Relaxed surfaces of Cs3Sb2I9 (P-3m1)

Miller indices refer to the conventional cell with roughly a = 8.4 Å, c = 10.3 Å. A slab's termination, or an adsorbate's site, needn't be the most stable one. Unless it was free, the lattice is the bulk crystal's, which may come from another functional.

A (0001) slab (3 Cs, 9 I and 2 Sb atoms), relaxed in r2SCAN:
14
Lattice="8.5455 0 0 -4.2727 7.4006 0 0 0 23.4469" pbc="T T F"
I 0 2.472 8.182
I -2.132 6.165 8.182
I 2.132 6.165 8.182
Cs 4.273 2.467 8.624
Sb 0 4.934 9.685
Cs 0 0 11.723
I 4.273 0 11.723
I -2.136 3.7 11.723
I 2.136 3.7 11.723
Sb 4.273 2.467 13.762
Cs 0 4.934 14.823
I 2.141 1.236 15.264
I 6.405 1.236 15.264
I 4.273 4.929 15.264

A (10-12) slab (9 Cs, 27 I and 6 Sb atoms), relaxed in r2SCAN:
42
Lattice="8.5455 0 0 0 18.1579 0 0 0 29.268" pbc="T T F"
I 6.359 8.929 8.235
I 2.158 8.845 8.28
I 2.686 15.188 8.578
Sb 8.511 8.906 10.087
I 0.023 12.096 10.178
Sb 0.3 15.223 10.364
I 0.144 18.123 10.391
I 8.443 6.039 10.466
Cs 4.192 11.955 10.496
Cs 4.249 6.372 10.715
Cs 4.25 18.023 10.743
I 6.385 15.096 12.225
I 2.196 3.079 12.33
I 6.369 2.935 12.41
I 6.357 9.225 12.565
I 1.963 15.06 12.604
I 2.028 9.133 12.659
Sb 4.228 2.923 14.423
I 4.17 0.02 14.607
I 4.341 6.093 14.634
Cs 8.52 6.093 14.634
Cs 8.302 12.178 14.587
Cs 8.302 0.008 14.681
I 4.17 12.165 14.661
Sb 4.228 9.262 14.845
I 2.028 3.052 16.609
I 6.357 2.96 16.703
I 1.963 15.283 16.664
I 2.196 9.107 16.938
I 6.369 9.25 16.858
I 6.385 15.247 17.043
Cs 4.25 12.321 18.525
Cs 4.249 5.813 18.553
Cs 4.192 0.231 18.772
I 8.443 6.147 18.802
I 0.144 12.221 18.877
Sb 0.3 15.121 18.904
I 0.023 0.09 19.09
Sb 8.511 3.28 19.181
I 2.686 15.156 20.69
I 2.158 3.341 20.988
I 6.359 3.256 21.033

A (10-10) slab (6 Cs, 18 I and 4 Sb atoms), relaxed in r2SCAN with the first 9 atoms held:
28
Lattice="8.5455 0 0 0 10.5182 0 0 0 29.9328" pbc="T T F"
I 2.11 3.533 13.094
I 6.435 3.533 13.094
I 0 0 14.342
Cs 4.273 0 14.342
I 2.11 6.985 15.591
I 6.435 6.985 15.591
Cs 0 3.44 16.809
I 4.273 3.533 16.839
Sb 0 8.547 16.809
I 2.188 6.789 8.365
I 6.357 6.789 8.365
I 0 3.533 9.434
Sb 4.273 8.398 9.44
Cs 4.273 3.48 9.811
I 2.168 0.038 10.594
I 6.378 0.038 10.594
Sb 0 1.939 11.81
Cs 0 7.121 11.868
I 4.273 7.119 11.928
I 2.159 0 17.962
I 6.386 0 17.962
Cs 4.273 7.009 19.002
I 0 7.011 19.313
Sb 4.273 1.908 19.397
I 2.145 3.521 20.514
I 6.401 3.521 20.514
Cs 0 0.22 21.189
I 4.273 10.399 21.695

A (10-11) slab (6 Cs, 18 I and 4 Sb atoms), relaxed in r2SCAN:
28
Lattice="8.5455 0 0 4.2727 12.8609 0 0 0 28.4851" pbc="T T F"
I 6.974 10.92 8.536
I 8.641 1.387 9.164
Cs 4.216 1.488 9.67
I 2.085 4.896 10.242
Sb 4.561 11.57 10.175
I 6.368 4.835 10.285
I 4.251 8.506 11.083
Cs 8.475 8.511 11.417
I 10.666 12.059 11.973
Sb 4.211 5.57 12.069
I 6.218 12.178 12.338
I 4.178 2.887 13.32
Cs 8.308 2.947 13.355
I 10.592 6.47 14.215
I 6.32 6.476 14.27
Cs 4.035 9.999 15.13
I 8.451 10.059 15.165
I 1.945 0.768 16.147
Sb 8.484 7.376 16.416
I 6.393 0.887 16.512
Cs 4.203 4.435 17.068
I 8.524 4.44 17.403
I 6.357 8.05 18.243
I 10.64 8.111 18.2
Sb 8.833 1.376 18.311
Cs 8.489 11.458 18.815
I 4.368 11.559 19.321
I 2.701 2.026 19.949
